Relaxed structures from a DFT study of these cases:
- TiCl4 adsorbed on a full inhibitor layer of bis(dimethylamino)dimethylsilane (bound by SiMe2(NMe2)2 → SiC6H17N2* + ½ H2; 1.9 per nm²) on bare Ru(0001)
- the reaction TiCl4 → TiCl3* + Cl* at a full inhibitor layer of bis(dimethylamino)dimethylsilane (bound by SiMe2(NMe2)2 → SiC6H17N2* + ½ H2; 1.9 per nm²) on bare Ru(0001)
- the reaction TiCl4 → TiCl4* (between the inhibitors) at a full inhibitor layer of bis(dimethylamino)dimethylsilane (bound by SiMe2(NMe2)2 → SiC6H17N2* + ½ H2; 1.9 per nm²) on bare Ru(0001)
- the reaction [C6H17N2Si]* + TiCl4 → Cl* + [C6H17N2Si]TiCl3* at a full inhibitor layer of bis(dimethylamino)dimethylsilane (bound by SiMe2(NMe2)2 → SiC6H17N2* + ½ H2; 1.9 per nm²) on bare Ru(0001)
- TiCl4 adsorbed on a full inhibitor layer of bis(dimethylamino)dimethylsilane (bound by SiMe2(NMe2)2 → SiC6H17N2* + ½ H2; 1.9 per nm²), less one molecule per cell, on bare Ru(0001)
- the reaction TiCl4 → TiCl3* + Cl* at a full inhibitor layer of bis(dimethylamino)dimethylsilane (bound by SiMe2(NMe2)2 → SiC6H17N2* + ½ H2; 1.9 per nm²), less one molecule per cell, on bare Ru(0001)

They can include metastable forms and reference structures, such as a clean host or a free molecule. Learned potentials proposed many of the starting structures, and made any amorphous part.

A slab (C18Cl4H51N6Ru100Si3Ti), relaxed in r2SCAN+rVV10 with the first 50 atoms held:
183
Lattice="13.485 0 0 -6.7425 11.6784 0 0 0 27.5" pbc="T T F"
Ru 0 1.557 6
Ru 2.697 1.557 6
Ru 5.394 1.557 6
Ru 8.091 1.557 6
Ru 10.788 1.557 6
Ru -1.349 3.893 6
Ru 1.348 3.893 6
Ru 4.045 3.893 6
Ru 6.742 3.893 6
Ru 9.439 3.893 6
Ru -2.697 6.229 6
Ru 0 6.229 6
Ru 2.697 6.229 6
Ru 5.394 6.229 6
Ru 8.091 6.229 6
Ru -4.046 8.564 6
Ru -1.349 8.564 6
Ru 1.348 8.564 6
Ru 4.045 8.564 6
Ru 6.742 8.564 6
Ru -5.394 10.9 6
Ru -2.697 10.9 6
Ru 0 10.9 6
Ru 2.697 10.9 6
Ru 5.394 10.9 6
Ru 1.348 0.779 8.126
Ru 4.045 0.779 8.126
Ru 6.742 0.779 8.126
Ru 9.439 0.779 8.126
Ru 12.136 0.779 8.126
Ru 0 3.114 8.126
Ru 2.697 3.114 8.126
Ru 5.394 3.114 8.126
Ru 8.091 3.114 8.126
Ru 10.788 3.114 8.126
Ru -1.349 5.45 8.126
Ru 1.348 5.45 8.126
Ru 4.045 5.45 8.126
Ru 6.742 5.45 8.126
Ru 9.439 5.45 8.126
Ru -2.697 7.786 8.126
Ru 0 7.786 8.126
Ru 2.697 7.786 8.126
Ru 5.394 7.786 8.126
Ru 8.091 7.786 8.126
Ru -4.046 10.121 8.126
Ru -1.349 10.121 8.126
Ru 1.348 10.121 8.126
Ru 4.045 10.121 8.126
Ru 6.742 10.121 8.126
Ru 8.076 1.557 10.234
Ru 10.789 1.554 10.243
Ru -1.323 3.886 10.224
Ru 1.349 3.885 10.243
Ru 9.435 3.894 10.232
Ru 2.713 6.225 10.224
Ru 8.091 6.227 10.249
Ru -1.343 8.569 10.237
Ru 4.038 8.552 10.245
Ru 6.75 8.567 10.248
Ru 5.41 10.915 10.207
Ru 0.003 1.561 10.27
Ru 2.688 1.555 10.258
Ru 5.392 1.551 10.261
Ru 4.058 3.893 10.263
Ru 6.735 3.898 10.263
Ru -2.69 6.224 10.256
Ru 0.005 6.233 10.26
Ru 5.394 6.214 10.287
Ru -4.051 8.565 10.268
Ru 1.355 8.565 10.257
Ru -5.392 10.897 10.265
Ru -2.719 10.885 10.255
Ru -0.004 10.902 10.254
Ru 2.683 10.892 10.268
Ru 1.345 0.795 12.324
Ru 4.024 0.779 12.267
Ru 6.747 0.78 12.268
Ru 9.448 0.816 12.3
Ru 12.093 0.785 12.301
Ru 2.662 3.117 12.276
Ru 8.114 3.093 12.257
Ru 10.806 3.14 12.279
Ru -1.324 5.435 12.313
Ru 1.361 5.468 12.289
Ru 9.447 5.473 12.267
Ru -2.689 7.753 12.289
Ru 0.006 7.763 12.289
Ru 5.408 7.784 12.296
Ru 8.114 7.779 12.293
Ru -1.394 10.141 12.306
Ru 4.046 10.119 12.291
Ru 6.771 10.111 12.288
Ru 0.011 3.132 12.377
Ru 5.411 3.055 12.376
Ru 4.044 5.437 12.366
Ru 6.805 5.439 12.378
Ru 2.637 7.747 12.381
Ru -4.018 10.064 12.395
Ru 1.315 10.122 12.374
C -1.193 3.81 14.034
H 11.226 3.411 14.186
H -1.781 10.46 14.223
H -1.307 4.928 14.251
Cl 5.396 9.421 14.339
C -2.894 10.178 14.271
Cl 10.617 0.711 14.406
Ti 2.972 9.016 14.373
H 0.819 0.288 14.524
C 4.079 5.391 14.509
H 8.465 3.743 14.6
N 7.035 5.336 14.634
H -3.319 11.133 14.625
H 4.003 1.301 14.701
H 1.54 1.921 14.691
N 5.443 2.835 14.653
H 9.138 5.378 14.716
H -2.424 6.95 14.668
H 7.46 2.131 14.791
H 3.321 2.936 14.824
H 3.151 4.916 14.842
H 7.798 7.312 14.755
Cl 1.028 10.222 14.801
H 6.216 0.887 14.858
H 4.034 6.409 14.898
C 8.311 4.728 15.048
H 0.537 5.883 14.985
H -0.846 7.657 15.043
C 4.151 2.299 15.129
H 6.061 7.156 15.13
C 1.057 1.113 15.246
C 6.468 1.907 15.175
Si 5.524 4.54 15.201
C 7.034 6.688 15.239
C -1.856 7.502 15.43
H -5.471 9.949 15.368
Si -0.545 3.254 15.738
Si -2.715 9.096 15.804
N -0.115 1.604 15.902
H 1.792 0.695 15.951
C 0.896 5.592 15.977
N 0.89 4.147 16.127
H 8.379 4.643 16.141
H 1.908 5.982 16.084
H 4.14 2.197 16.223
H 6.486 1.918 16.273
H 7.289 6.63 16.303
H -1.785 6.857 16.31
H 5.812 11.382 16.304
C -5.415 9.557 16.385
Cl 3.248 8.199 16.531
N -4.244 8.73 16.534
H 7.156 8.98 16.573
H 10.645 3.003 16.68
H 0.281 6.099 16.737
C 12.748 0.658 16.805
H -2.242 4.654 16.849
C -1.956 3.601 16.923
N -1.724 9.94 16.951
C 5.62 4.536 17.078
H -0.123 8.581 17.067
H -5.427 10.399 17.094
H -3.162 11.462 17.105
H 11.795 1.035 17.167
C 1.582 3.761 17.348
H 2.61 4.141 17.322
H 1.613 2.675 17.449
H 4.899 3.84 17.512
H 6.603 4.274 17.477
H 5.359 5.53 17.45
H 5.211 0.261 17.602
C -0.542 9.428 17.608
C -2.255 11.112 17.607
H -0.093 0.458 17.674
H 0.243 10.194 17.66
C -4.175 8.138 17.859
H -1.687 3.401 17.964
H -3.285 7.515 17.967
H 8.432 7.505 18.043
H 1.109 4.176 18.253
H -0.757 9.107 18.64
H -4.15 8.898 18.656
H -2.515 10.916 18.66

A slab (C18Cl4H51N6Ru100Si3Ti), relaxed in r2SCAN+rVV10 with the first 50 atoms held:
183
Lattice="13.485 0 0 -6.7425 11.6784 0 0 0 27.5" pbc="T T F"
Ru 0 1.557 6
Ru 2.697 1.557 6
Ru 5.394 1.557 6
Ru 8.091 1.557 6
Ru 10.788 1.557 6
Ru -1.349 3.893 6
Ru 1.348 3.893 6
Ru 4.045 3.893 6
Ru 6.742 3.893 6
Ru 9.439 3.893 6
Ru -2.697 6.229 6
Ru 0 6.229 6
Ru 2.697 6.229 6
Ru 5.394 6.229 6
Ru 8.091 6.229 6
Ru -4.046 8.564 6
Ru -1.349 8.564 6
Ru 1.348 8.564 6
Ru 4.045 8.564 6
Ru 6.742 8.564 6
Ru -5.394 10.9 6
Ru -2.697 10.9 6
Ru 0 10.9 6
Ru 2.697 10.9 6
Ru 5.394 10.9 6
Ru 1.348 0.779 8.126
Ru 4.045 0.779 8.126
Ru 6.742 0.779 8.126
Ru 9.439 0.779 8.126
Ru 12.136 0.779 8.126
Ru 0 3.114 8.126
Ru 2.697 3.114 8.126
Ru 5.394 3.114 8.126
Ru 8.091 3.114 8.126
Ru 10.788 3.114 8.126
Ru -1.349 5.45 8.126
Ru 1.348 5.45 8.126
Ru 4.045 5.45 8.126
Ru 6.742 5.45 8.126
Ru 9.439 5.45 8.126
Ru -2.697 7.786 8.126
Ru 0 7.786 8.126
Ru 2.697 7.786 8.126
Ru 5.394 7.786 8.126
Ru 8.091 7.786 8.126
Ru -4.046 10.121 8.126
Ru -1.349 10.121 8.126
Ru 1.348 10.121 8.126
Ru 4.045 10.121 8.126
Ru 6.742 10.121 8.126
Ru 8.078 1.564 10.235
Ru 10.788 1.558 10.242
Ru -1.321 3.885 10.233
Ru 1.351 3.885 10.235
Ru 9.434 3.896 10.243
Ru -2.692 6.226 10.248
Ru 2.713 6.224 10.221
Ru -1.353 8.558 10.246
Ru 4.038 8.555 10.248
Ru -2.705 10.905 10.248
Ru 5.41 10.913 10.202
Ru 5.392 1.549 10.252
Ru 0.002 1.563 10.268
Ru 2.691 1.557 10.258
Ru 4.06 3.895 10.263
Ru 6.738 3.899 10.261
Ru -0.003 6.235 10.266
Ru 5.394 6.217 10.284
Ru 8.094 6.227 10.257
Ru -4.044 8.547 10.266
Ru 1.351 8.569 10.258
Ru 6.748 8.569 10.25
Ru -5.399 10.905 10.269
Ru -0.002 10.906 10.251
Ru 2.681 10.892 10.268
Ru 1.347 0.792 12.328
Ru 4.029 0.787 12.275
Ru 6.742 0.771 12.266
Ru 9.445 0.819 12.296
Ru 12.093 0.786 12.291
Ru 2.668 3.113 12.27
Ru 8.121 3.103 12.261
Ru 10.811 3.15 12.291
Ru -1.33 5.445 12.32
Ru 1.353 5.471 12.286
Ru 9.449 5.486 12.279
Ru 0.017 7.749 12.3
Ru 5.409 7.783 12.302
Ru 8.09 7.764 12.293
Ru -4.045 10.102 12.311
Ru -1.378 10.122 12.295
Ru 4.033 10.134 12.29
Ru 6.745 10.106 12.289
Ru 5.415 3.037 12.365
Ru 0.005 3.137 12.37
Ru 4.038 5.42 12.357
Ru 6.789 5.431 12.383
Ru 2.634 7.739 12.373
Ru -2.709 7.842 12.396
Ru 1.319 10.12 12.373
C -1.134 3.71 14.085
C -2.712 9.283 14.055
H 11.267 3.352 14.213
H -3.605 9.992 14.215
H -1.811 9.991 14.192
H -1.192 4.814 14.311
Cl 10.606 0.589 14.387
Ti 3.024 8.988 14.359
Cl 5.463 9.377 14.352
H 1.47 1.678 14.492
C 3.97 5.178 14.483
H -5.898 11.668 14.548
H 4.171 1.049 14.605
N 5.475 2.715 14.624
H 8.507 3.848 14.648
H 6.447 0.847 14.72
H 7.553 2.222 14.747
H 3.09 4.576 14.735
N 6.93 5.298 14.65
H 3.355 2.617 14.841
H 9.006 5.539 14.773
H 7.509 7.324 14.801
Cl 1.052 10.142 14.809
H 3.781 6.158 14.92
C 6.587 1.871 15.101
C 4.245 2.042 15.086
C 8.248 4.809 15.094
H 5.781 7.016 15.123
C 1.065 0.895 15.154
Si 5.457 4.415 15.189
H 0.858 5.673 15.166
H -0.891 6.857 15.168
H -2.486 6.117 15.277
C 6.789 6.639 15.262
H -5.272 9.74 15.362
H 1.878 0.615 15.846
N -0.106 1.375 15.822
Si -0.509 3.044 15.76
C -1.808 6.821 15.76
Si -2.593 8.485 15.78
H 6.595 1.814 16.198
H 4.274 1.873 16.171
N 0.947 3.86 16.24
H 8.301 4.733 16.189
C 1.111 5.3 16.164
H 7.011 6.593 16.334
H 5.899 11.138 16.279
H 2.15 5.567 16.354
C -5.199 9.342 16.375
Cl 3.278 8.07 16.474
N -4.19 8.306 16.451
H -2.878 11.12 16.513
H 7.302 8.931 16.631
H 10.691 2.685 16.683
C 12.828 0.422 16.764
H -1.559 6.459 16.758
N -1.6 9.48 16.783
H -2.248 4.341 16.945
H 0.507 5.839 16.909
C 11.555 3.296 16.96
H -1.235 11.538 17.019
C 5.535 4.38 17.067
H -0.013 8.142 17.128
H -5.014 10.176 17.07
C -2.044 10.805 17.145
H 11.881 0.772 17.168
H 1.473 2.268 17.518
C 1.562 3.354 17.46
H 2.625 3.618 17.473
H 4.867 3.618 17.474
H 6.533 4.182 17.467
H 5.197 5.341 17.462
H 0.331 9.81 17.539
H 0.031 0.244 17.606
C -0.453 9.044 17.551
H -3.506 6.848 17.818
C -4.205 7.685 17.769
H -1.653 3.045 17.987
H 8.279 7.297 17.991
H -2.379 10.863 18.193
H 1.114 3.783 18.371
H -3.945 8.392 18.573
H -0.709 8.847 18.604

A slab (C18H51N6Ru100Si3), relaxed in r2SCAN+rVV10 with the first 50 atoms held:
178
Lattice="13.485 0 0 -6.7425 11.6784 0 0 0 25" pbc="T T F"
Ru 0 1.557 6
Ru 2.697 1.557 6
Ru 5.394 1.557 6
Ru 8.091 1.557 6
Ru 10.788 1.557 6
Ru -1.349 3.893 6
Ru 1.348 3.893 6
Ru 4.045 3.893 6
Ru 6.742 3.893 6
Ru 9.439 3.893 6
Ru -2.697 6.229 6
Ru 0 6.229 6
Ru 2.697 6.229 6
Ru 5.394 6.229 6
Ru 8.091 6.229 6
Ru -4.046 8.564 6
Ru -1.349 8.564 6
Ru 1.348 8.564 6
Ru 4.045 8.564 6
Ru 6.742 8.564 6
Ru -5.394 10.9 6
Ru -2.697 10.9 6
Ru 0 10.9 6
Ru 2.697 10.9 6
Ru 5.394 10.9 6
Ru 1.348 0.779 8.126
Ru 4.045 0.779 8.126
Ru 6.742 0.779 8.126
Ru 9.439 0.779 8.126
Ru 12.136 0.779 8.126
Ru 0 3.114 8.126
Ru 2.697 3.114 8.126
Ru 5.394 3.114 8.126
Ru 8.091 3.114 8.126
Ru 10.788 3.114 8.126
Ru -1.349 5.45 8.126
Ru 1.348 5.45 8.126
Ru 4.045 5.45 8.126
Ru 6.742 5.45 8.126
Ru 9.439 5.45 8.126
Ru -2.697 7.786 8.126
Ru 0 7.786 8.126
Ru 2.697 7.786 8.126
Ru 5.394 7.786 8.126
Ru 8.091 7.786 8.126
Ru -4.046 10.121 8.126
Ru -1.349 10.121 8.126
Ru 1.348 10.121 8.126
Ru 4.045 10.121 8.126
Ru 6.742 10.121 8.126
Ru -0.003 1.556 10.246
Ru 2.693 1.559 10.249
Ru 8.092 1.556 10.246
Ru 10.789 1.555 10.246
Ru -1.353 3.881 10.248
Ru 1.349 3.892 10.247
Ru 2.705 6.224 10.247
Ru -1.345 8.562 10.206
Ru 4.042 8.572 10.246
Ru 6.747 8.568 10.245
Ru -5.399 10.901 10.244
Ru -2.703 10.913 10.247
Ru 5.397 1.563 10.252
Ru 4.06 3.896 10.252
Ru 6.739 3.903 10.283
Ru 9.458 3.882 10.262
Ru -2.7 6.232 10.257
Ru -0.006 6.234 10.258
Ru 5.401 6.216 10.25
Ru 8.084 6.224 10.268
Ru -4.046 8.561 10.254
Ru 1.343 8.567 10.258
Ru 0.011 10.903 10.266
Ru 2.688 10.9 10.268
Ru 5.391 10.899 10.254
Ru 1.358 0.768 12.3
Ru 4.027 0.761 12.286
Ru 6.751 0.773 12.287
Ru 9.426 0.777 12.299
Ru 12.141 0.764 12.303
Ru 0.027 3.123 12.297
Ru 2.666 3.088 12.271
Ru 8.113 3.106 12.286
Ru -1.329 5.431 12.286
Ru 1.323 5.47 12.278
Ru 3.989 5.456 12.334
Ru 9.436 5.459 12.293
Ru -2.697 7.784 12.34
Ru -0.027 7.79 12.338
Ru 2.684 7.777 12.27
Ru 5.391 7.826 12.281
Ru 8.125 7.824 12.281
Ru -4.094 10.149 12.295
Ru -1.366 10.137 12.297
Ru 4.059 10.136 12.29
Ru 6.753 10.128 12.297
Ru 5.392 3.086 12.382
Ru 10.802 3.114 12.378
Ru 6.745 5.492 12.395
Ru 1.374 10.105 12.425
C -1.252 8.626 13.951
H -1.518 9.767 14.097
H 5.189 7.491 14.344
H -2.187 8.108 14.331
C 10.427 3.534 14.448
H 9.372 3.213 14.538
C 3.629 5.416 14.46
H 12.458 1.031 14.62
H -0.091 3.16 14.58
H 10.424 4.638 14.572
H 6.915 7.924 14.644
H 6.671 1.445 14.732
N 5.369 3.071 14.66
H 2.793 4.762 14.731
N 6.533 5.841 14.666
H 2.87 8.267 14.723
H 4.33 1.238 14.793
H 3.279 2.658 14.833
N 1.339 9.724 14.796
H 7.472 2.997 14.85
H 3.394 6.396 14.88
H 1.179 6.456 14.873
C 6.107 7.238 14.914
H 3.433 9.934 14.918
H 8.542 6.36 14.998
H 8.626 0.064 15.116
C 4.238 2.263 15.176
C 6.592 2.441 15.169
Si 5.169 4.777 15.174
C 2.655 9.221 15.214
H 5.149 11.155 15.244
H 0.141 11.385 15.221
Si 0.004 8.567 15.31
H 8.175 4.675 15.355
C 7.792 5.685 15.425
C 12.156 0.5 15.538
C 1.136 11.022 15.465
C 0.259 3.344 15.607
H 0.944 4.198 15.563
C 0.667 6.887 15.734
H -2.326 10.23 15.823
H 0.837 2.455 15.91
H -0.192 6.242 15.954
H 5.857 7.406 15.973
Si 11.065 2.926 16.088
H 13.057 0.442 16.172
N 11.046 1.179 16.177
H 4.25 2.226 16.274
H 6.582 2.354 16.266
H 2.707 9.076 16.306
N -0.868 3.621 16.467
H 7.644 5.941 16.482
H 1.346 6.864 16.588
H 1.217 10.924 16.557
N -0.756 9.16 16.752
C -1.824 10.139 16.787
C 5.219 4.764 17.058
H -1.457 11.138 17.073
H 8.866 3.163 17.205
H 3.769 11.12 17.213
C 10.666 0.51 17.408
C 9.876 3.528 17.412
H 9.839 4.62 17.41
H 5.18 5.785 17.447
H 4.342 4.246 17.453
H 6.108 4.29 17.48
H -2.582 9.847 17.525
H 9.73 0.911 17.798
C -0.442 3.833 17.838
H 0.326 4.616 17.873
H 0.646 8.268 18.047
C -0.161 9 18.064
H 11.431 0.586 18.2
H -0.004 2.929 18.294
H 10.138 3.203 18.421
H 0.252 9.948 18.445
H -1.275 4.158 18.46
H -0.909 8.659 18.791

A slab (C18Cl4H51N6Ru100Si3Ti), relaxed in r2SCAN+rVV10 with the first 50 atoms held:
183
Lattice="13.485 0 0 -6.7425 11.6784 0 0 0 27.5" pbc="T T F"
Ru 0 1.557 6
Ru 2.697 1.557 6
Ru 5.394 1.557 6
Ru 8.091 1.557 6
Ru 10.788 1.557 6
Ru -1.349 3.893 6
Ru 1.348 3.893 6
Ru 4.045 3.893 6
Ru 6.742 3.893 6
Ru 9.439 3.893 6
Ru -2.697 6.229 6
Ru 0 6.229 6
Ru 2.697 6.229 6
Ru 5.394 6.229 6
Ru 8.091 6.229 6
Ru -4.046 8.564 6
Ru -1.349 8.564 6
Ru 1.348 8.564 6
Ru 4.045 8.564 6
Ru 6.742 8.564 6
Ru -5.394 10.9 6
Ru -2.697 10.9 6
Ru 0 10.9 6
Ru 2.697 10.9 6
Ru 5.394 10.9 6
Ru 1.348 0.779 8.126
Ru 4.045 0.779 8.126
Ru 6.742 0.779 8.126
Ru 9.439 0.779 8.126
Ru 12.136 0.779 8.126
Ru 0 3.114 8.126
Ru 2.697 3.114 8.126
Ru 5.394 3.114 8.126
Ru 8.091 3.114 8.126
Ru 10.788 3.114 8.126
Ru -1.349 5.45 8.126
Ru 1.348 5.45 8.126
Ru 4.045 5.45 8.126
Ru 6.742 5.45 8.126
Ru 9.439 5.45 8.126
Ru -2.697 7.786 8.126
Ru 0 7.786 8.126
Ru 2.697 7.786 8.126
Ru 5.394 7.786 8.126
Ru 8.091 7.786 8.126
Ru -4.046 10.121 8.126
Ru -1.349 10.121 8.126
Ru 1.348 10.121 8.126
Ru 4.045 10.121 8.126
Ru 6.742 10.121 8.126
Ru -0.002 1.561 10.246
Ru 2.691 1.555 10.248
Ru 8.085 1.564 10.242
Ru -1.356 3.887 10.246
Ru 1.346 3.892 10.25
Ru 4.057 3.892 10.247
Ru 2.702 6.226 10.24
Ru 5.399 6.216 10.245
Ru -1.343 8.574 10.219
Ru 4.04 8.568 10.239
Ru 6.742 8.572 10.241
Ru -5.395 10.899 10.221
Ru 5.396 1.566 10.262
Ru 10.79 1.565 10.258
Ru 6.737 3.897 10.291
Ru 9.451 3.885 10.255
Ru -2.699 6.234 10.26
Ru 0.003 6.222 10.253
Ru 8.083 6.218 10.262
Ru -4.034 8.562 10.261
Ru 1.35 8.575 10.267
Ru -2.686 10.9 10.259
Ru 0.002 10.901 10.263
Ru 2.694 10.898 10.258
Ru 5.391 10.896 10.259
Ru 1.346 0.774 12.316
Ru 4.08 0.758 12.274
Ru 6.717 0.784 12.292
Ru 9.443 0.777 12.278
Ru 12.11 0.785 12.289
Ru 0.009 3.123 12.286
Ru 2.651 3.1 12.278
Ru 8.093 3.108 12.292
Ru -1.354 5.425 12.287
Ru 1.331 5.455 12.284
Ru 3.982 5.484 12.313
Ru 9.442 5.474 12.289
Ru -2.699 7.788 12.322
Ru -0.005 7.763 12.31
Ru 2.69 7.773 12.275
Ru 5.388 7.825 12.264
Ru 8.124 7.765 12.265
Ru -4.056 10.126 12.296
Ru 4.067 10.122 12.286
Ru 6.741 10.128 12.317
Ru 5.368 3.105 12.396
Ru 10.784 3.104 12.413
Ru 6.731 5.489 12.388
Ru -1.323 10.11 12.372
Ru 1.38 10.155 12.391
H -0.45 7.762 14.099
C -1.101 8.748 14.055
Cl -5.341 10.808 14.26
C 3.564 5.751 14.41
H 5.455 7.678 14.433
H 2.889 3.206 14.489
C 10.217 3.197 14.53
H -2.06 8.363 14.48
H 9.22 2.713 14.569
H 9.999 4.281 14.613
H 9.411 0.273 14.664
H 3.65 1.601 14.68
N 5.031 3.203 14.666
N 6.507 5.812 14.658
H 3.543 6.795 14.739
H 7.222 7.804 14.677
H 3.546 9.836 14.722
N 1.47 10.226 14.735
H 7.665 0.585 14.812
H 11.938 0.615 14.779
H 2.628 5.298 14.764
H -0.278 4.011 14.947
H -1.449 5.33 14.858
H 2.519 8.4 14.89
H -0.259 1.819 14.966
C 3.696 2.648 14.996
H 8.573 5.971 14.977
C 6.323 7.247 14.965
H -2.696 10.747 15.024
H 5.839 1.325 15.138
H 7.02 2.641 15.102
C 1.729 11.616 15.138
Si 5.012 4.933 15.161
C 2.632 9.44 15.19
H 7.915 4.354 15.253
C 6.007 2.373 15.396
C 7.722 5.412 15.388
Si -0.106 9.57 15.392
C 12.653 1.056 15.498
C -0.753 4.802 15.533
H -0.147 0.284 15.832
H 0.016 5.497 15.867
H 6.149 7.408 16.039
H 3.486 2.691 16.074
C -2.426 10.874 16.073
H 8.594 0.026 16.227
Si 10.835 2.958 16.241
H 0.932 7.424 16.221
N -0.983 10.79 16.232
H 2.751 9.485 16.282
H 3.956 0.175 16.402
H 5.891 2.485 16.482
H 7.631 5.64 16.459
C 0.37 8.257 16.647
N 11.948 1.614 16.671
N -1.473 4.248 16.704
H -2.963 10.12 16.671
H 4.065 11.512 16.831
H -2.659 6.001 16.874
C 5.001 4.965 17.04
H -0.567 7.856 17.044
H 8.771 2.102 17.264
H 8.847 3.852 17.386
H 4.137 4.415 17.421
H 4.878 5.995 17.387
C 11.417 0.485 17.465
C 9.44 2.941 17.478
H 5.895 4.558 17.516
C -2.02 5.367 17.502
H 0.939 8.636 17.498
C -0.583 11.138 17.586
H 0.494 11.029 17.725
H 5.898 0.502 17.805
Cl 1.36 1.238 17.812
Ti -0.151 2.915 17.878
H -1.195 5.965 17.887
H 5.513 11.582 17.852
Cl 1.311 4.64 18.016
H 10.824 0.842 18.302
H -2.596 4.991 18.344
H -1.08 10.509 18.34
H 9.776 2.856 18.512
Cl -1.233 2.833 19.826

A slab (C18Cl4H51N6Ru100Si3Ti), relaxed in r2SCAN+rVV10 with the first 50 atoms held:
183
Lattice="13.485 0 0 -6.7425 11.6784 0 0 0 27.5" pbc="T T F"
Ru 0 1.557 6
Ru 2.697 1.557 6
Ru 5.394 1.557 6
Ru 8.091 1.557 6
Ru 10.788 1.557 6
Ru -1.349 3.893 6
Ru 1.348 3.893 6
Ru 4.045 3.893 6
Ru 6.742 3.893 6
Ru 9.439 3.893 6
Ru -2.697 6.229 6
Ru 0 6.229 6
Ru 2.697 6.229 6
Ru 5.394 6.229 6
Ru 8.091 6.229 6
Ru -4.046 8.564 6
Ru -1.349 8.564 6
Ru 1.348 8.564 6
Ru 4.045 8.564 6
Ru 6.742 8.564 6
Ru -5.394 10.9 6
Ru -2.697 10.9 6
Ru 0 10.9 6
Ru 2.697 10.9 6
Ru 5.394 10.9 6
Ru 1.348 0.779 8.126
Ru 4.045 0.779 8.126
Ru 6.742 0.779 8.126
Ru 9.439 0.779 8.126
Ru 12.136 0.779 8.126
Ru 0 3.114 8.126
Ru 2.697 3.114 8.126
Ru 5.394 3.114 8.126
Ru 8.091 3.114 8.126
Ru 10.788 3.114 8.126
Ru -1.349 5.45 8.126
Ru 1.348 5.45 8.126
Ru 4.045 5.45 8.126
Ru 6.742 5.45 8.126
Ru 9.439 5.45 8.126
Ru -2.697 7.786 8.126
Ru 0 7.786 8.126
Ru 2.697 7.786 8.126
Ru 5.394 7.786 8.126
Ru 8.091 7.786 8.126
Ru -4.046 10.121 8.126
Ru -1.349 10.121 8.126
Ru 1.348 10.121 8.126
Ru 4.045 10.121 8.126
Ru 6.742 10.121 8.126
Ru 2.692 1.549 10.246
Ru 0.003 1.552 10.244
Ru 10.788 1.574 10.23
Ru -1.367 3.892 10.244
Ru 1.355 3.898 10.237
Ru 4.063 3.894 10.246
Ru 0 6.216 10.244
Ru 2.704 6.224 10.244
Ru 5.399 6.22 10.249
Ru -1.348 8.576 10.215
Ru 6.741 8.563 10.25
Ru -5.396 10.906 10.231
Ru 5.399 1.559 10.255
Ru 8.087 1.558 10.253
Ru 6.738 3.905 10.275
Ru 9.444 3.896 10.261
Ru -2.708 6.228 10.255
Ru 8.085 6.219 10.282
Ru -4.038 8.564 10.254
Ru 1.346 8.573 10.264
Ru 4.042 8.575 10.253
Ru -2.682 10.903 10.262
Ru 0.004 10.895 10.269
Ru 2.69 10.9 10.278
Ru 5.391 10.898 10.257
Ru 6.739 0.75 12.288
Ru 1.359 0.805 12.286
Ru 4.045 0.762 12.283
Ru 9.432 0.805 12.309
Ru 12.135 0.789 12.297
Ru 0.039 3.132 12.278
Ru 2.677 3.077 12.26
Ru 8.105 3.124 12.287
Ru -1.367 5.409 12.291
Ru 3.982 5.44 12.324
Ru 9.464 5.429 12.308
Ru 1.325 5.458 12.275
Ru -2.683 7.773 12.311
Ru -0.02 7.755 12.289
Ru 2.697 7.786 12.276
Ru 5.364 7.808 12.289
Ru 8.119 7.798 12.288
Ru -4.06 10.15 12.287
Ru 4.057 10.099 12.287
Ru 6.743 10.122 12.311
Ru 5.403 3.077 12.364
Ru 10.803 3.101 12.425
Ru 6.728 5.475 12.397
Ru -1.33 10.095 12.368
Ru 1.366 10.116 12.416
C -1.219 8.667 14.025
H 11.7 0.798 14.12
C 10.956 1.691 14.116
H -0.512 7.726 14.093
H 9.955 1.183 14.271
Cl -5.315 9.495 14.282
H -0.002 2.862 14.388
C 3.556 5.286 14.434
H 5.068 7.353 14.386
H -2.183 8.215 14.392
N 5.381 2.984 14.605
H 4.378 1.137 14.671
H 7.497 2.84 14.68
H 2.743 4.592 14.683
N 6.452 5.745 14.673
H 1.723 7.716 14.696
H 3.161 8.768 14.656
H 6.608 1.307 14.833
H 3.299 2.544 14.771
N 1.339 9.801 14.849
H -2.129 5.167 14.944
H 3.276 6.239 14.891
H 6.732 7.829 14.859
H 0.541 4.472 14.988
H 8.229 4.671 15.048
C 5.946 7.1 15.009
H -2.958 10.556 14.985
C 4.264 2.144 15.091
C 6.613 2.366 15.119
H 8.395 6.414 15.118
C 2.179 8.615 15.124
H 3.019 11.01 15.136
Si 5.104 4.661 15.166
H 8.209 0.174 15.325
H 0.251 0.775 15.27
C 0.136 3.506 15.284
C 7.738 5.581 15.385
Si -0.353 9.503 15.439
C 1.999 10.925 15.525
H 5.845 11.153 15.587
Si 11.262 2.277 15.848
H 0.93 2.974 15.855
C -1.704 5.017 15.949
C -2.633 10.705 16.015
C 13.185 0.263 16.062
N -1.106 3.67 16.055
H -0.939 5.765 16.14
H 5.616 7.168 16.056
N -1.181 10.901 16.062
H 4.278 2.062 16.185
H 6.665 2.425 16.215
H 9.122 3.388 16.243
H 2.326 8.456 16.201
H -3.144 11.589 16.408
H 7.6 5.566 16.474
H -2.971 9.849 16.623
H 2.064 10.756 16.611
H -2.489 5.119 16.699
H 0.253 7.371 16.671
H -6.323 11.479 16.737
N 12.316 1.188 16.833
C 9.709 2.646 16.783
H 9.096 1.746 16.875
C -0.196 8.336 16.901
C 5.081 4.597 17.045
H -1.192 8.149 17.314
H 4.19 4.057 17.376
H 4.378 11.205 17.412
C -0.798 11.393 17.383
H 5.951 4.121 17.502
H 4.997 5.6 17.471
H 0.277 11.556 17.453
H 5.449 0.672 17.573
H 0.4 8.773 17.709
Ti -0.027 3.03 17.786
H 9.915 3.026 17.784
C 11.643 0.374 17.87
Cl 1.093 5.004 17.93
Cl 1.705 1.633 18.203
H -1.093 10.71 18.193
H 10.941 0.972 18.443
H 5.655 11.661 18.556
Cl -1.456 3.249 19.489
